Relaxed structures from a DFT study of Au on Si's site next to C on Si's site in Si (Fd-3m)

They can include metastable forms, forms that only their symmetry keeps from distorting, and reference structures, such as a clean host or a free molecule. Many lattices were held, and may come from another functional. Learned potentials proposed many of the starting structures, and made any amorphous part.

A supercell with the defect (1 Au, 1 C and 214 Si atoms, charge +1), relaxed in r2SCAN:
216
Lattice="16.3327 0 0 0 0 16.3327 0 -16.3327 0" pbc="T T T"
Si 0.679 -15.655 0.687
Si 6.108 -15.656 0.677
Si 11.559 -15.651 0.699
Si 3.398 -12.938 0.678
Si 8.842 -12.93 0.685
Si 14.29 -12.918 0.7
Si 0.684 -10.206 0.679
Si 6.124 -10.21 0.677
Si 11.571 -10.201 0.685
Si 3.405 -7.493 0.661
Si 8.85 -7.485 0.677
Si 14.3 -7.467 0.676
Si 0.681 -4.763 0.676
Si 6.13 -4.766 0.663
Si 11.578 -4.76 0.679
Si 3.4 -2.044 0.677
Si 8.845 -2.045 0.682
Si 14.293 -2.042 0.686
Si 4.752 -14.301 2.048
Si 15.653 -14.291 2.048
Si 2.033 -11.59 2.049
Si 7.483 -11.571 2.044
Si 4.763 -8.852 2.035
Si 10.21 -8.843 2.044
Si 15.653 -8.841 2.046
Si 2.046 -6.137 2.025
Si 7.492 -6.123 2.035
Si 12.941 -6.114 2.048
Si 4.774 -3.408 2.028
Si 15.658 -3.402 2.044
Si 2.042 -0.685 2.044
Si 7.482 -0.687 2.045
Si 12.933 -0.68 2.048
Si 10.202 -14.29 2.056
Si 12.931 -11.556 2.058
Si 10.231 -3.395 2.051
Si 3.398 -15.666 3.417
Si 8.85 -15.656 3.419
Si 14.296 -15.657 3.406
Si 0.684 -12.965 3.436
Si 6.124 -12.938 3.403
Si 11.57 -12.928 3.413
Si 3.406 -10.224 3.395
Si 8.85 -10.21 3.403
Si 14.301 -10.211 3.424
Si 0.69 -7.481 3.409
Si 6.135 -7.494 3.392
Si 11.579 -7.486 3.404
Si 3.419 -4.783 3.377
Si 8.864 -4.766 3.397
Si 14.306 -4.759 3.416
Si 0.691 -2.052 3.408
Si 6.12 -2.048 3.407
Si 11.607 -2.047 3.435
Si 2.069 -3.427 4.741
Si 2.033 -14.348 4.817
Si 7.479 -14.301 4.775
Si 12.939 -14.299 4.772
Si 4.76 -11.585 4.767
Si 10.211 -11.569 4.773
Si 15.658 -11.593 4.786
Si 2.047 -8.862 4.754
Si 7.493 -8.852 4.765
Si 12.942 -8.838 4.777
Si 4.777 -6.138 4.751
Si 10.228 -6.12 4.768
Si 15.67 -6.104 4.782
Si 7.5 -3.409 4.754
Si 12.992 -3.393 4.818
Si 4.752 -0.696 4.776
Si 10.23 -0.691 4.782
Si 15.659 -0.682 4.765
Si 6.111 -15.666 6.129
Si 11.597 -15.652 6.15
Si 3.396 -12.952 6.131
Si 8.849 -12.938 6.129
Si 0.682 -10.213 6.128
Si 6.132 -10.224 6.122
Si 11.582 -10.211 6.132
Si 3.421 -7.511 6.106
Si 8.867 -7.493 6.122
Si 14.307 -7.468 6.133
Si 6.15 -4.783 6.109
Si 11.594 -4.754 6.133
Si 0.719 -4.747 6.139
Si 3.397 -2.075 6.131
Si 8.85 -2.044 6.127
Si 0.697 -15.763 6.204
Si 14.295 -12.965 6.155
Si 14.406 -2.053 6.202
Si 15.674 -14.355 7.531
Si 4.711 -14.348 7.494
Si 10.215 -14.302 7.497
Si 2.042 -11.577 7.485
Si 7.478 -11.59 7.494
Si 12.944 -11.58 7.498
Si 4.774 -8.862 7.481
Si 10.236 -8.834 7.495
Si 15.659 -8.843 7.486
Si 2.068 -6.145 7.46
Si 7.502 -6.137 7.481
Si 12.996 -6.061 7.498
Si 4.787 -3.427 7.458
Si 10.212 -3.406 7.484
Si 7.483 -0.685 7.485
Si 12.977 -0.712 7.521
Si 15.933 -3.252 7.62
Si 1.922 -0.951 7.605
C 0.867 -2.181 8.661
Si 3.323 -15.763 8.83
Si 8.84 -15.655 8.849
Si 6.091 -12.965 8.843
Si 11.57 -12.932 8.85
Si 3.399 -10.213 8.845
Si 8.848 -10.206 8.844
Si 14.295 -10.202 8.849
Si 0.69 -7.477 8.838
Si 6.118 -7.481 8.838
Si 11.609 -7.447 8.845
Si 8.851 -4.763 8.846
Si 3.389 -4.747 8.808
Si 14.408 -4.664 8.837
Si 6.119 -2.052 8.836
Si 14.283 -15.668 8.934
Si 0.675 -12.935 8.852
Si 11.566 -2.039 8.852
Si 1.908 -3.252 9.927
Au 15.892 -0.962 9.965
Si 1.996 -14.355 10.186
Si 7.479 -14.291 10.207
Si 4.741 -11.593 10.202
Si 10.208 -11.566 10.218
Si 15.65 -11.567 10.21
Si 2.041 -8.843 10.201
Si 7.482 -8.841 10.207
Si 12.936 -8.836 10.207
Si 4.745 -6.105 10.191
Si 10.233 -6.1 10.204
Si 15.661 -6.11 10.199
Si 7.484 -3.402 10.202
Si 12.986 -3.349 10.19
Si 4.762 -0.682 10.2
Si 10.202 -0.677 10.212
Si 12.923 -14.293 10.258
Si 0.691 -4.664 11.452
Si 3.326 -2.053 11.454
Si 0.593 -15.668 11.576
Si 6.122 -15.657 11.564
Si 11.526 -15.633 11.592
Si 3.372 -12.965 11.565
Si 8.828 -12.918 11.57
Si 14.273 -12.896 11.587
Si 0.678 -10.202 11.565
Si 6.104 -10.211 11.559
Si 11.561 -10.188 11.569
Si 3.394 -7.468 11.554
Si 8.852 -7.468 11.56
Si 14.3 -7.473 11.561
Si 6.111 -4.759 11.555
Si 11.602 -4.728 11.565
Si 8.841 -2.042 11.567
Si 14.284 -1.905 11.575
Si 4.756 -14.299 12.921
Si 10.176 -14.269 12.949
Si 15.602 -14.293 12.937
Si 2.029 -11.58 12.916
Si 7.469 -11.556 12.929
Si 12.913 -11.54 12.947
Si 4.75 -8.838 12.918
Si 10.201 -8.829 12.93
Si 15.653 -8.836 12.924
Si 2.029 -6.06 12.864
Si 7.479 -6.115 12.919
Si 12.939 -6.111 12.921
Si 4.71 -3.393 12.868
Si 10.215 -3.392 12.922
Si 15.67 -3.348 12.873
Si 2.007 -0.712 12.882
Si 7.48 -0.68 12.927
Si 12.903 -0.632 12.957
Si 3.378 -15.652 14.263
Si 8.829 -15.651 14.301
Si 14.268 -15.633 14.334
Si 0.678 -12.932 14.29
Si 6.115 -12.929 14.29
Si 11.558 -12.918 14.302
Si 3.396 -10.211 14.278
Si 8.842 -10.201 14.289
Si 14.291 -10.188 14.299
Si 6.123 -7.486 14.281
Si 11.571 -7.472 14.289
Si 0.683 -7.447 14.251
Si 3.395 -4.754 14.267
Si 8.848 -4.76 14.283
Si 14.295 -4.728 14.257
Si 0.676 -2.038 14.294
Si 6.092 -2.046 14.253
Si 11.558 -2.038 14.302
Si 2.03 -14.302 15.645
Si 4.754 -11.569 15.649
Si 2.033 -8.834 15.624
Si 7.483 -8.843 15.65
Si 4.759 -6.12 15.632
Si 15.656 -6.1 15.627
Si 2.043 -3.406 15.648
Si 7.476 -3.395 15.629
Si 12.938 -3.392 15.645
Si 4.745 -0.691 15.63
Si 7.471 -14.29 15.659
Si 12.911 -14.27 15.684
Si 10.2 -11.559 15.66
Si 15.642 -11.566 15.653
Si 12.93 -8.829 15.659
Si 10.209 -6.116 15.651
Si 10.2 -0.671 15.66
Si 15.649 -0.677 15.658
